Relaxed structures from a DFT study of these cases:
- bis(ethylcyclopentadienyl)ruthenium adsorbed on a full inhibitor layer of (dimethylamino)trimethylsilane (bound by SiMe3(NMe2) + H* → SiC3H9* + C2H7N; 2.5 per nm²) on α-cristobalite SiO2(101) with 4.9 single silanols per nm²
- the reaction O-H* + Ru(EtCp)2 → O-Ru(EtCp)* + EtCpH (Ru(EtCp)2 = bis(ethylcyclopentadienyl)ruthenium) at a full inhibitor layer of (dimethylamino)trimethylsilane (bound by SiMe3(NMe2) + H* → SiC3H9* + C2H7N; 2.5 per nm²) on α-cristobalite SiO2(101) with 4.9 single silanols per nm²
- the reaction O-[C3H9Si]* + Ru(EtCp)2 → O-Ru(EtCp)* + [C3H9Si]EtCp (Ru(EtCp)2 = bis(ethylcyclopentadienyl)ruthenium) at a full inhibitor layer of (dimethylamino)trimethylsilane (bound by SiMe3(NMe2) + H* → SiC3H9* + C2H7N; 2.5 per nm²) on α-cristobalite SiO2(101) with 4.9 single silanols per nm²
- bis(ethylcyclopentadienyl)ruthenium adsorbed on a full inhibitor layer of (dimethylamino)trimethylsilane (bound by SiMe3(NMe2) + H* → SiC3H9* + C2H7N; 2.5 per nm²), less one molecule per cell, on α-cristobalite SiO2(101) with 4.9 single silanols per nm²
- the reaction O-H* + Ru(EtCp)2 → O-Ru(EtCp)* + EtCpH (Ru(EtCp)2 = bis(ethylcyclopentadienyl)ruthenium) at a full inhibitor layer of (dimethylamino)trimethylsilane (bound by SiMe3(NMe2) + H* → SiC3H9* + C2H7N; 2.5 per nm²), less one molecule per cell, on α-cristobalite SiO2(101) with 4.9 single silanols per nm²
- the reaction O-[C3H9Si]* + Ru(EtCp)2 → O-Ru(EtCp)* + [C3H9Si]EtCp (Ru(EtCp)2 = bis(ethylcyclopentadienyl)ruthenium) at a full inhibitor layer of (dimethylamino)trimethylsilane (bound by SiMe3(NMe2) + H* → SiC3H9* + C2H7N; 2.5 per nm²), less one molecule per cell, on α-cristobalite SiO2(101) with 4.9 single silanols per nm²

They can include metastable forms and reference structures, such as a clean host or a free molecule. Learned potentials proposed many of the starting structures, and made any amorphous part.

A slab (C26H66O64RuSi36), relaxed in r2SCAN+rVV10 with the first 40 atoms held:
193
Lattice="12.8567 0 0 -2.0524 12.6918 0 0 0 30" pbc="T T F"
H 7.08 2.814 6
H 3.353 5.987 6
H -0.375 9.16 6
H 8.755 12.333 6
H 1.73 0.184 6.474
H 10.859 3.357 6.474
H 7.132 6.53 6.474
H 3.405 9.703 6.474
O 5.86 1.102 7.332
O 2.133 4.275 7.332
O 11.262 7.448 7.332
O 7.535 10.621 7.332
Si 6.589 2.542 7.355
Si 2.862 5.715 7.355
Si -0.866 8.888 7.355
Si 8.264 12.061 7.355
Si 2.254 0.295 7.843
O 9.267 0.518 7.774
Si 11.383 3.467 7.843
O 5.539 3.691 7.774
Si 7.656 6.64 7.843
O 1.812 6.864 7.774
Si 3.929 9.813 7.843
O 10.941 10.037 7.774
O 0 2.816 7.898
O 9.129 5.989 7.898
O 5.402 9.162 7.898
O 1.675 12.335 7.898
Si 5.232 0.017 8.345
O 2.383 1.84 8.29
Si 1.505 3.19 8.345
O 11.512 5.013 8.29
Si 10.634 6.363 8.345
O 7.785 8.186 8.29
Si 6.907 9.536 8.345
O 4.058 11.358 8.29
O 7.806 2.577 8.414
O 4.078 5.75 8.414
O 0.351 8.923 8.414
O 9.481 12.096 8.414
Si 9.102 1.714 8.849
Si 5.367 4.886 8.838
Si 1.647 8.07 8.837
Si 10.777 11.243 8.84
O 10.406 2.672 8.868
O 6.681 5.832 8.868
O 2.956 9.016 8.865
O -0.771 12.19 8.866
O 1.608 3.815 9.822
O 7.072 10.151 9.836
O 5.175 0.651 9.86
O 10.692 6.952 9.853
O 8.9 1.086 10.32
O 5.091 4.241 10.292
O 1.405 7.502 10.325
O 10.551 10.683 10.333
O 5.906 8.239 11.092
O 0.421 1.952 11.234
Si 1.12 3.407 11.295
O 9.547 5.095 11.312
Si 10.237 6.557 11.348
Si 6.535 9.718 11.3
O 2.018 11.495 11.294
Si 4.801 0.246 11.394
O 7.309 3.712 11.597
O 3.622 7.033 11.631
Si 5.819 4.308 11.726
O 0.023 4.498 11.742
O 5.404 10.764 11.73
O 11.05 0.595 11.811
Si 9.516 1.121 11.812
Si 2.113 7.588 11.77
O -0.171 10.113 11.761
Si -1.643 10.764 11.799
O 9.172 7.644 11.879
Si 5.148 7.271 12.125
O 3.751 1.239 12.18
Si 8.752 4.038 12.246
O 5.926 5.85 12.198
O 6.118 0.214 12.309
Si 12.542 0.978 12.292
O 9.564 2.653 12.345
O 2.359 3.45 12.323
Si 1.311 10.461 12.313
O 11.487 6.592 12.378
O 2.15 9.085 12.373
O -1.525 12.284 12.362
O 7.687 9.679 12.453
O 8.66 0.172 12.786
O 4.982 3.448 12.805
Si -0.067 5.721 12.788
O 1.24 6.665 12.77
O 10.278 9.922 12.801
Si 9.034 8.898 12.895
Si 5.256 11.927 12.866
Si 3.588 2.642 12.999
H 3.651 5.538 13.354
O 5.205 7.931 13.594
O 12.529 1.74 13.727
O 8.599 4.597 13.766
O 1.244 11.081 13.816
H 8.352 5.519 13.888
H 0.963 12 13.864
H -0.736 8.284 14.121
H -0.29 4.151 14.302
O -0.2 5.11 14.289
O 4.963 11.281 14.271
C 3.69 5.675 14.428
O 9.018 8.361 14.42
O 3.229 2.502 14.578
H 3.245 12.536 14.576
H 9.468 0.936 14.725
H 9.932 2.635 14.838
H 4.155 4.785 14.835
H 2.659 5.745 14.755
H 6.53 9.333 14.934
H 8.075 11.49 14.885
Si 4.677 7.152 14.963
H 10.221 11.572 14.957
H 7.285 1.59 15.052
C -1.007 8.578 15.135
Si 11.929 1.358 15.237
H 10.402 5.576 15.159
H 2.634 8.387 15.243
H -0.899 9.663 15.197
C 10.098 1.639 15.259
H -1.188 12.421 15.446
C 5.409 0.345 15.531
H 6.565 5.665 15.483
H 4.612 1.085 15.602
Si 10.139 8.021 15.622
C 10.588 12.363 15.612
C 6.784 0.928 15.746
H 5.752 3.42 15.847
H 7.014 7.343 15.786
H -0.278 8.13 15.818
C 6.79 9.911 15.805
C 7.582 11.105 15.76
C 6.211 6.615 15.893
C 3.54 8.3 15.851
C 10.096 6.2 15.995
H 3.961 9.298 15.962
H 2.188 10.398 16.047
H 1.403 4.699 16.06
Si 3.298 2.971 16.193
H 9.758 1.682 16.295
H 9.105 5.879 16.325
Ru 5.546 11.65 16.266
H 12.081 3.557 16.388
C -0.359 2.557 16.528
H 0.713 2.637 16.623
H 10.428 12.053 16.646
C 5.047 3.436 16.68
C 2.216 4.422 16.728
C 3.326 12.067 16.684
H 2.103 0.82 16.771
H 10.797 6.01 16.814
H 3.244 7.92 16.833
H 1.266 11.639 16.806
H 2.839 5.305 16.872
C 2.214 11.092 16.885
H 6.042 6.46 16.962
C 7.107 0.848 17.12
H 5.063 4.436 17.112
C 6.299 9.728 17.114
H 9.657 9.964 17.122
C 7.561 11.66 17.07
C 9.678 8.879 17.21
C 2.776 1.519 17.266
H 5.425 2.742 17.432
H 8.063 12.559 17.394
H 12.117 2.187 17.486
H 5.672 8.921 17.459
H 3.645 0.959 17.611
H 7.867 1.406 17.647
H 8.708 8.551 17.587
H 1.776 4.175 17.698
C 4.183 12.556 17.695
C 6.754 10.827 17.913
H 10.433 8.616 17.958
H 2.259 1.895 18.152
C 2.255 10.353 18.214
H 1.475 9.591 18.258
H 3.217 9.854 18.354
H 4.212 12.224 18.722
H 2.104 11.035 19.055
C 6.574 10.974 19.387
H 5.604 10.561 19.681
H 6.562 12.035 19.656
H 7.69 9.19 19.923
H 8.666 10.653 19.881
C 7.687 10.257 20.155
H 7.557 10.374 21.232

A slab (C19H56O64RuSi36), relaxed in r2SCAN+rVV10 with the first 40 atoms held:
176
Lattice="12.8567 0 0 -2.0524 12.6918 0 0 0 30" pbc="T T F"
H 7.08 2.814 6
H 3.353 5.987 6
H -0.375 9.16 6
H 8.755 12.333 6
H 1.73 0.184 6.474
H 10.859 3.357 6.474
H 7.132 6.53 6.474
H 3.405 9.703 6.474
O 5.86 1.102 7.332
O 2.133 4.275 7.332
O 11.262 7.448 7.332
O 7.535 10.621 7.332
Si 6.589 2.542 7.355
Si 2.862 5.715 7.355
Si -0.866 8.888 7.355
Si 8.264 12.061 7.355
Si 2.254 0.295 7.843
O 9.267 0.518 7.774
Si 11.383 3.467 7.843
O 5.539 3.691 7.774
Si 7.656 6.64 7.843
O 1.812 6.864 7.774
Si 3.929 9.813 7.843
O 10.941 10.037 7.774
O 0 2.816 7.898
O 9.129 5.989 7.898
O 5.402 9.162 7.898
O 1.675 12.335 7.898
Si 5.232 0.017 8.345
O 2.383 1.84 8.29
Si 1.505 3.19 8.345
O 11.512 5.013 8.29
Si 10.634 6.363 8.345
O 7.785 8.186 8.29
Si 6.907 9.536 8.345
O 4.058 11.358 8.29
O 7.806 2.577 8.414
O 4.078 5.75 8.414
O 0.351 8.923 8.414
O 9.481 12.096 8.414
Si 5.374 4.894 8.833
Si 1.65 8.068 8.84
Si 10.777 11.242 8.838
Si 9.102 1.717 8.851
O 10.407 2.672 8.864
O 6.681 5.843 8.868
O 2.956 9.018 8.865
O -0.77 12.187 8.866
O 5.244 0.665 9.822
O 1.61 3.789 9.847
O 10.667 6.983 9.844
O 6.953 10.087 9.874
O 8.908 1.119 10.336
O 5.121 4.286 10.3
O 1.439 7.484 10.326
O 10.533 10.671 10.323
O 0.308 1.976 11.186
O 9.369 5.192 11.225
Si 4.772 0.276 11.313
Si 1.042 3.411 11.309
Si 10.125 6.616 11.32
O 2.054 11.493 11.258
O 5.709 8.364 11.421
Si 6.446 9.804 11.39
O -0.019 4.55 11.726
O -0.17 10.135 11.724
Si 9.516 1.237 11.831
O 3.647 1.322 11.834
O 7.244 3.71 11.75
Si 5.773 4.368 11.766
O 3.536 6.93 11.845
Si 2.058 7.574 11.811
O 9.094 7.739 11.849
Si -1.652 10.769 11.783
O 5.413 10.962 11.805
O 11.004 0.603 11.879
O 6.019 0.377 12.313
Si 12.519 0.981 12.287
O 9.626 2.787 12.29
Si 8.725 4.121 12.257
O 5.909 5.894 12.282
Si 1.314 10.475 12.275
O -1.529 12.297 12.315
O 11.336 6.579 12.392
Si 5.034 7.258 12.377
O 2.146 9.096 12.353
O 2.194 3.379 12.455
O 7.667 9.806 12.464
O 4.814 3.545 12.761
Si -0.198 5.749 12.791
O 1.09 6.726 12.782
O 10.282 9.938 12.803
O 8.582 0.429 12.858
Si 3.536 2.567 12.862
Si 8.985 8.977 12.894
Si 5.206 12.167 12.879
O -0.251 1.728 13.708
O 8.695 4.724 13.765
O 1.245 11.104 13.774
H 0.824 11.967 13.848
H 8.352 5.614 13.886
O 5.006 7.743 13.91
H 2.65 5.737 14.207
H -0.833 8.254 14.218
H 6.625 2.093 14.277
O -0.413 5.19 14.296
O 4.861 11.676 14.333
O 3.476 2.042 14.394
O 8.915 8.444 14.419
H 0.274 4.609 14.634
H 4.02 4.827 14.851
H 9.707 1.424 14.966
C 3.342 5.661 15.045
H 6.25 3.585 15.132
C 6.246 2.497 15.218
H 10.246 3.089 15.158
C -1.131 8.633 15.196
H 2.304 8.694 15.15
H -1.011 9.719 15.176
H 10.017 11.807 15.187
H 2.858 12.102 15.18
Si 12.187 1.602 15.302
Si 4.287 7.244 15.318
H 10.305 5.681 15.364
C 10.401 2.066 15.513
Si 4.559 1.839 15.648
Si 9.993 8.139 15.668
H -1.251 12.361 15.704
H 1.362 2.941 15.796
C 10.531 12.543 15.813
H 2.756 5.423 15.938
H -0.43 8.232 15.934
C 3.123 8.583 15.867
H 3.633 9.551 15.926
H 6.955 2.221 16.005
C 4.677 0.019 16.054
C 9.899 6.342 16.127
H 6.963 9.674 16.097
H 7.81 12.221 16.134
H 6.234 6.021 16.167
C 0.393 2.787 16.28
H 8.874 6.034 16.349
Ru 5.052 11.7 16.294
H -0.098 3.751 16.428
C 5.651 6.87 16.537
H 1.724 12.298 16.516
H 10.125 2.041 16.572
H 6.343 7.698 16.688
H 2.686 8.365 16.846
C 6.619 10.44 16.777
C 7.066 11.796 16.788
H 10.268 12.347 16.855
H 3.402 12.628 16.869
H 10.488 6.193 17.038
H 9.404 10.175 17.008
H 3.839 3.765 17.069
C 3.944 2.687 17.189
C 9.514 9.106 17.19
H 0.592 2.381 17.275
H 2.99 2.286 17.531
H 5.245 6.584 17.511
H 8.594 8.742 17.651
C 5.588 10.317 17.78
C 6.299 12.503 17.785
H 10.318 8.979 17.922
H 8.426 0.866 18.01
H 4.679 2.513 17.982
H 5.019 9.423 17.995
C 5.402 11.584 18.417
H 3.562 11.266 19.427
H 6.182 0.235 19.455
C 4.458 11.886 19.533
C 5.095 11.648 20.904
H 5.397 10.605 21.015
H 5.985 12.267 21.029
H 4.397 11.888 21.707

A slab (C23H58O64RuSi35), relaxed in r2SCAN+rVV10 with the first 40 atoms held:
181
Lattice="12.8567 0 0 -2.0524 12.6918 0 0 0 27.5" pbc="T T F"
H 7.08 2.814 6
H 3.353 5.987 6
H -0.375 9.16 6
H 8.755 12.333 6
H 1.73 0.184 6.474
H 10.859 3.357 6.474
H 7.132 6.53 6.474
H 3.405 9.703 6.474
O 5.86 1.102 7.332
O 2.133 4.275 7.332
O 11.262 7.448 7.332
O 7.535 10.621 7.332
Si 6.589 2.542 7.355
Si 2.862 5.715 7.355
Si -0.866 8.888 7.355
Si 8.264 12.061 7.355
Si 2.254 0.295 7.843
O 9.267 0.518 7.773
Si 11.383 3.467 7.843
O 5.539 3.691 7.773
Si 7.656 6.64 7.843
O 1.812 6.864 7.773
Si 3.929 9.813 7.843
O 10.941 10.037 7.773
O 0 2.816 7.898
O 9.129 5.989 7.898
O 5.402 9.162 7.898
O 1.675 12.335 7.898
Si 5.232 0.017 8.345
O 2.383 1.84 8.29
Si 1.505 3.19 8.345
O 11.512 5.013 8.29
Si 10.634 6.363 8.345
O 7.785 8.186 8.29
Si 6.907 9.536 8.345
O 4.058 11.358 8.29
O 7.806 2.577 8.414
O 4.078 5.75 8.414
O 0.351 8.923 8.414
O 9.481 12.096 8.414
Si 9.101 1.719 8.842
Si 5.379 4.896 8.846
Si 1.648 8.066 8.849
Si 10.775 11.239 8.848
O 10.409 2.669 8.866
O 6.683 5.846 8.863
O 2.953 9.018 8.865
O -0.772 12.187 8.866
O 5.263 0.63 9.841
O 10.661 6.973 9.845
O 6.969 10.179 9.818
O 1.585 3.756 9.86
O 8.856 1.134 10.322
O 5.179 4.337 10.344
O 1.427 7.495 10.342
O 10.529 10.679 10.34
O 5.562 8.467 11.205
Si 4.667 0.363 11.314
O 0.168 2.066 11.299
Si 0.964 3.472 11.321
O 9.304 5.257 11.289
Si 10.057 6.688 11.315
Si 6.341 9.884 11.268
O 1.818 11.646 11.305
O -0.057 4.685 11.637
O 5.304 11.066 11.626
O 3.661 1.561 11.709
O 9.031 7.861 11.718
Si 9.431 1.287 11.821
Si 11.097 10.805 11.846
O 10.894 0.612 11.901
Si 5.717 4.535 11.856
Si 1.979 7.654 11.854
O -0.285 10.159 11.904
O 7.172 3.854 12.011
O 3.457 7.02 11.966
O 9.567 2.835 12.26
O 5.846 6.087 12.285
Si 4.977 7.451 12.322
O 2.082 9.201 12.309
Si 1.216 10.562 12.348
O -1.642 12.345 12.341
O 5.847 0.356 12.42
Si 12.391 1.017 12.356
Si 8.705 4.201 12.366
O 11.245 6.669 12.422
O 7.508 9.891 12.381
O 2.082 3.449 12.499
O 8.432 0.513 12.823
O 4.672 3.787 12.827
Si -0.275 5.823 12.761
O 0.98 6.838 12.832
Si 8.808 9.035 12.818
O 10.118 9.991 12.838
Si 5.12 12.19 12.774
Si 3.479 2.697 12.851
O 5.069 8.208 13.741
O 12.389 1.695 13.822
O 8.746 4.802 13.871
O 1.272 11.124 13.869
H 1.128 12.061 14.029
H -0.232 4.175 14.246
O -0.504 5.099 14.204
H 9.587 5.085 14.243
O 4.943 11.503 14.228
O 3.467 2.019 14.314
H 6.57 1.999 14.27
O 8.473 8.474 14.287
H 5.167 10.568 14.274
H 8.043 12.338 14.651
H 9.133 8.041 14.842
H 9.586 11.497 14.847
H -1.209 8.857 14.858
H 6.331 3.527 15.109
H 4.865 5.431 15.091
H 2.367 7.272 15.084
C 6.226 2.446 15.204
Si 11.891 1.224 15.348
H 9.934 2.746 15.326
H 2.59 9.016 15.258
C 8.95 12.284 15.259
H 6.467 6.109 15.389
Si 4.771 7.881 15.35
Si 4.49 1.929 15.642
C 2.936 8.04 15.614
H 2.933 12.18 15.574
H 10.885 5.827 15.713
C 5.415 6.17 15.68
H -0.172 7.859 15.851
C -0.993 8.582 15.9
H 1.237 0.313 15.96
H 6.903 2.112 15.997
C 10.772 2.559 16.004
H 6.709 9.249 16.056
H 11.3 3.504 16.163
H 0.348 10.247 16.202
C 4.493 0.177 16.262
H 1.14 2.036 16.318
C 10.279 6.539 16.255
H 5.194 10.139 16.332
H 8.649 11.971 16.264
C 0.587 1.095 16.36
C 5.667 9.155 16.369
C 10.658 7.908 16.482
H 1.435 12.498 16.474
H 3.532 4.022 16.559
H -1.325 10.596 16.636
H 0.258 5.618 16.731
H 5.332 5.889 16.733
H 2.687 7.969 16.676
C -0.549 9.826 16.657
H 8.478 5.361 16.884
C 9.021 6.294 16.892
H 10.353 2.259 16.969
C 3.823 3.054 16.969
H 2.006 5.59 16.981
H 5.05 0.15 17.203
C 9.614 8.499 17.274
H 0.385 0.862 17.409
H 5.657 8.841 17.416
H 2.956 2.627 17.476
C 1.042 5.472 17.476
C 8.612 7.509 17.52
H 9.585 9.523 17.613
H 4.593 3.236 17.723
H -0.34 9.592 17.703
H 0.983 4.443 17.837
H 7.704 7.656 18.082
H 1.049 7.486 18.247
Ru 10.492 6.856 18.395
C 0.898 6.468 18.619
H 11.747 4.296 18.997
C -0.429 6.41 19.307
C 11.569 5.269 19.428
H 1.689 6.292 19.358
C -1.055 7.484 20.017
H -0.658 8.484 20.114
C 10.428 5.64 20.202
H 9.6 4.997 20.459
C 10.571 7.012 20.568
H 9.872 7.591 21.151

A slab (C23H58O64RuSi35), relaxed in r2SCAN+rVV10 with the first 40 atoms held:
181
Lattice="12.8567 0 0 -2.0524 12.6918 0 0 0 27.5" pbc="T T F"
H 7.08 2.814 6
H 3.353 5.987 6
H -0.375 9.16 6
H 8.755 12.333 6
H 1.73 0.184 6.474
H 10.859 3.357 6.474
H 7.132 6.53 6.474
H 3.405 9.703 6.474
O 5.86 1.102 7.332
O 2.133 4.275 7.332
O 11.262 7.448 7.332
O 7.535 10.621 7.332
Si 6.589 2.542 7.355
Si 2.862 5.715 7.355
Si -0.866 8.888 7.355
Si 8.264 12.061 7.355
Si 2.254 0.295 7.843
O 9.267 0.518 7.773
Si 11.383 3.467 7.843
O 5.539 3.691 7.773
Si 7.656 6.64 7.843
O 1.812 6.864 7.773
Si 3.929 9.813 7.843
O 10.941 10.037 7.773
O 0 2.816 7.898
O 9.129 5.989 7.898
O 5.402 9.162 7.898
O 1.675 12.335 7.898
Si 5.232 0.017 8.345
O 2.383 1.84 8.29
Si 1.505 3.19 8.345
O 11.512 5.013 8.29
Si 10.634 6.363 8.345
O 7.785 8.186 8.29
Si 6.907 9.536 8.345
O 4.058 11.358 8.29
O 7.806 2.577 8.414
O 4.078 5.75 8.414
O 0.351 8.923 8.414
O 9.481 12.096 8.414
Si 9.1 1.719 8.845
Si 5.381 4.894 8.847
Si 1.648 8.064 8.846
O 10.408 2.669 8.866
O 6.681 5.851 8.863
O 2.952 9.018 8.865
Si 10.782 11.239 8.854
O -0.774 12.196 8.863
O 5.221 0.658 9.829
O 1.551 3.797 9.843
O 10.653 6.996 9.829
O 6.958 10.171 9.825
O 8.846 1.137 10.327
O 5.211 4.323 10.346
O 1.435 7.463 10.328
O 10.619 10.666 10.356
O 5.496 8.518 11.235
Si 4.602 0.423 11.301
O 0.099 2.153 11.282
Si 0.905 3.554 11.3
O 9.263 5.31 11.28
Si 10.02 6.742 11.287
Si 6.304 9.919 11.272
O 1.788 11.686 11.308
O -0.114 4.768 11.618
O 8.989 7.934 11.638
O 5.286 11.127 11.6
O 3.606 1.627 11.699
Si 9.405 1.306 11.832
Si 1.969 7.657 11.842
O 10.867 0.637 11.932
Si 5.713 4.548 11.867
Si -1.749 10.872 11.889
O 3.441 7.015 12.01
O 7.171 3.898 12.111
O -0.282 10.249 12.135
O 9.553 2.863 12.239
O 5.852 6.112 12.25
O 2.1 9.22 12.214
Si 12.366 1.085 12.345
Si 4.961 7.46 12.335
O -1.652 12.431 12.292
O 5.807 0.442 12.381
Si 8.723 4.243 12.379
O 11.204 6.77 12.39
O 7.458 9.914 12.404
Si 1.271 10.597 12.398
O 2.042 3.56 12.453
Si -0.34 5.902 12.749
Si 5.056 12.255 12.735
O 8.397 0.533 12.835
Si 3.409 2.772 12.835
O 4.646 3.822 12.832
O 0.949 6.878 12.828
Si 8.8 9.08 12.774
O 10.051 10.097 12.834
O 12.39 1.755 13.808
O 5.127 8.148 13.785
O 8.897 4.865 13.873
O 1.492 11.168 13.902
H 9.803 4.959 14.197
O -0.676 5.204 14.184
O 8.667 8.416 14.246
H 2.41 11.328 14.16
O 4.698 11.545 14.159
O 3.292 2.148 14.306
H 8.194 7.58 14.3
H -0.227 4.375 14.381
H 5.163 10.731 14.379
H 6.293 2.65 14.691
H 2.909 6.312 14.93
H 0.193 8.175 14.907
H -0.593 9.749 14.886
H 9.771 0.413 15.071
H 10.274 11.537 15.114
H 6.229 0.966 15.231
H 6.189 5.607 15.155
H 9.749 2.155 15.324
H 2.461 7.979 15.283
H -1.011 12.305 15.347
Si 12.076 1.291 15.377
Si 4.899 7.735 15.386
H 11.375 8.322 15.438
C -0.509 8.816 15.443
C 5.941 1.986 15.485
C 10.234 1.226 15.635
C 3.141 7.17 15.566
C 10.801 12.319 15.669
Si 4.106 2.145 15.76
H 9.754 6.666 15.793
C 6.146 6.44 15.862
H 7.152 6.859 15.947
H 4.127 4.59 16.028
H 0.989 2.847 16.08
H 6.117 9.776 16.12
H 1.439 12.472 16.172
H 0.428 6.197 16.294
H 4.363 9.994 16.308
H 6.475 2.258 16.401
C -0.02 2.622 16.434
H 12.251 3.548 16.431
C 5.182 9.277 16.393
C 3.763 3.756 16.629
H 2.91 6.892 16.597
C 3.456 0.708 16.747
H 10.002 1.069 16.692
H 9.711 9.263 16.667
H 10.771 12.046 16.728
H 2.704 3.928 16.829
H 5.913 6.025 16.846
C 9.599 6.497 16.848
H 0.958 9.554 16.83
C -0.036 9.085 16.866
H 2.42 0.866 17.054
H 9.863 4.281 17.067
H 8.045 9.081 17.136
C 0.303 6.522 17.316
H -0.692 9.819 17.344
H 0.058 2.303 17.476
C 9.671 5.241 17.524
H 5.268 9.011 17.451
C 9.073 8.968 17.503
H 4.29 3.79 17.586
H 4.053 0.571 17.652
C 0.037 7.868 17.734
C 9.309 7.522 17.809
Ru 11.22 6.58 18.281
H 9.132 10.94 18.391
H 0.524 4.622 18.483
C 0.345 5.686 18.475
C 9.287 9.901 18.687
C 9.435 5.479 18.912
C 9.21 6.878 19.086
H 10.3 9.801 19.081
C -0.093 7.843 19.161
H 8.59 9.686 19.499
C 0.096 6.503 19.618
H 9.427 4.733 19.692
H -0.299 8.702 19.784
H 9.009 7.369 20.026
H 0.055 6.168 20.643

A slab (C23H58O64RuSi35), relaxed in r2SCAN+rVV10 with the first 40 atoms held:
181
Lattice="12.8567 0 0 -2.0524 12.6918 0 0 0 27.5" pbc="T T F"
H 7.08 2.814 6
H 3.353 5.987 6
H -0.375 9.16 6
H 8.755 12.333 6
H 1.73 0.184 6.474
H 10.859 3.357 6.474
H 7.132 6.53 6.474
H 3.405 9.703 6.474
O 5.86 1.102 7.332
O 2.133 4.275 7.332
O 11.262 7.448 7.332
O 7.535 10.621 7.332
Si 6.589 2.542 7.355
Si 2.862 5.715 7.355
Si -0.866 8.888 7.355
Si 8.264 12.061 7.355
Si 2.254 0.295 7.843
O 9.267 0.518 7.773
Si 11.383 3.467 7.843
O 5.539 3.691 7.773
Si 7.656 6.64 7.843
O 1.812 6.864 7.773
Si 3.929 9.813 7.843
O 10.941 10.037 7.773
O 0 2.816 7.898
O 9.129 5.989 7.898
O 5.402 9.162 7.898
O 1.675 12.335 7.898
Si 5.232 0.017 8.345
O 2.383 1.84 8.29
Si 1.505 3.19 8.345
O 11.512 5.013 8.29
Si 10.634 6.363 8.345
O 7.785 8.186 8.29
Si 6.907 9.536 8.345
O 4.058 11.358 8.29
O 7.806 2.577 8.414
O 4.078 5.75 8.414
O 0.351 8.923 8.414
O 9.481 12.096 8.414
Si 9.1 1.719 8.843
Si 5.38 4.894 8.847
Si 10.776 11.239 8.848
O 10.41 2.668 8.868
O 6.683 5.849 8.866
Si 1.648 8.067 8.851
O 2.955 9.018 8.868
O -0.772 12.19 8.868
O 5.275 0.644 9.833
O 10.665 6.984 9.841
O 6.955 10.177 9.824
O 1.583 3.757 9.859
O 8.85 1.127 10.32
O 5.19 4.321 10.341
O 1.423 7.506 10.349
O 10.545 10.671 10.34
O 5.553 8.488 11.243
Si 4.68 0.377 11.305
O 0.163 2.085 11.327
Si 0.964 3.487 11.323
O 9.305 5.269 11.271
Si 10.059 6.699 11.311
Si 6.344 9.898 11.287
O 1.848 11.65 11.293
O -0.049 4.707 11.63
O 3.655 1.569 11.682
O 9.032 7.871 11.72
O 5.315 11.083 11.661
Si 9.437 1.29 11.814
Si -1.739 10.81 11.844
O 10.896 0.605 11.885
Si 5.729 4.529 11.852
Si 1.983 7.663 11.86
O -0.259 10.178 11.917
O 7.188 3.862 12.03
O 3.457 7.016 11.957
O 9.594 2.844 12.229
O 5.851 6.085 12.263
Si 4.973 7.442 12.333
O 2.101 9.209 12.322
O -1.629 12.354 12.327
O 5.859 0.395 12.409
Si 12.387 1.014 12.362
Si 8.73 4.208 12.355
O 11.248 6.682 12.419
O 7.525 9.902 12.388
Si 1.246 10.58 12.353
O 2.093 3.473 12.49
O 8.442 0.541 12.839
Si 3.481 2.699 12.83
O 4.685 3.779 12.828
Si -0.272 5.84 12.76
O 0.984 6.853 12.843
Si 8.827 9.046 12.823
O 10.141 9.996 12.836
Si 5.123 12.224 12.793
O 12.364 1.653 13.845
O 5.055 8.143 13.781
O 8.814 4.808 13.86
O 1.33 11.17 13.862
H 1.145 12.104 14.01
H 9.686 4.948 14.244
O -0.515 5.104 14.197
O 3.452 1.993 14.279
H -0.163 4.211 14.271
O 8.509 8.486 14.299
H 5.018 10.616 14.326
O 4.937 11.573 14.263
H 8.094 12.152 14.468
H 6.382 3.201 14.749
H 9.202 8.11 14.856
H -1.072 9.345 14.86
H 6.596 1.458 14.967
H 5.536 5.317 15.03
H 9.634 11.429 14.953
H 9.633 2.513 15.127
H 2.7 6.657 15.133
C 8.898 12.197 15.206
Si 11.726 1.191 15.321
H 6.978 6.299 15.269
C 6.148 2.356 15.396
Si 4.953 7.69 15.384
H -0.026 8.103 15.516
C 5.953 6.142 15.61
H 2.581 8.349 15.617
Si 4.329 2.102 15.703
H 11.085 6.119 15.661
C 10.474 2.473 15.823
C 3.147 7.425 15.77
C -0.75 8.875 15.798
H 10.916 3.472 15.883
H 6.643 9.36 16.044
H 2.509 12.358 16.01
H 3.627 4.447 16.092
H 1.023 0.397 16.182
C 10.528 6.839 16.243
H 0.768 10.367 16.165
H 8.462 11.927 16.172
H 6.642 2.533 16.357
C 10.929 8.208 16.439
C 5.643 9.092 16.393
H 5.011 9.983 16.376
C 0.304 1.155 16.5
H 0.822 2.116 16.523
C 4.131 0.484 16.596
C 3.607 3.522 16.672
H 5.979 5.83 16.658
C -0.08 9.919 16.681
H 3.093 0.239 16.824
H 10.07 2.237 16.812
H 3.009 7.116 16.81
H -0.774 10.723 16.94
H 2.571 3.326 16.952
H 8.779 5.672 17.023
C 9.325 6.602 16.982
C 9.951 8.807 17.302
H 5.726 8.784 17.439
H 4.676 0.522 17.543
H -0.011 0.916 17.519
H 4.169 3.699 17.593
H 0.51 4.738 17.569
C 8.969 7.823 17.634
H 0.265 9.469 17.613
H 9.953 9.832 17.642
H 12.01 3.811 18.191
H 8.106 7.977 18.264
Ru 10.92 7.162 18.352
C -0.014 4.455 18.488
H 0.967 7.246 18.634
H 1.302 2.778 18.942
C -0.549 5.683 19.151
C 0.07 6.975 19.172
C 0.93 3.687 19.417
H 1.789 4.302 19.692
C 11.155 5.753 19.999
C -0.701 7.834 20.015
H 10.474 4.938 20.197
H -0.493 8.872 20.227
H 0.416 3.403 20.338
C 11.058 7.076 20.527
H 10.292 7.441 21.194
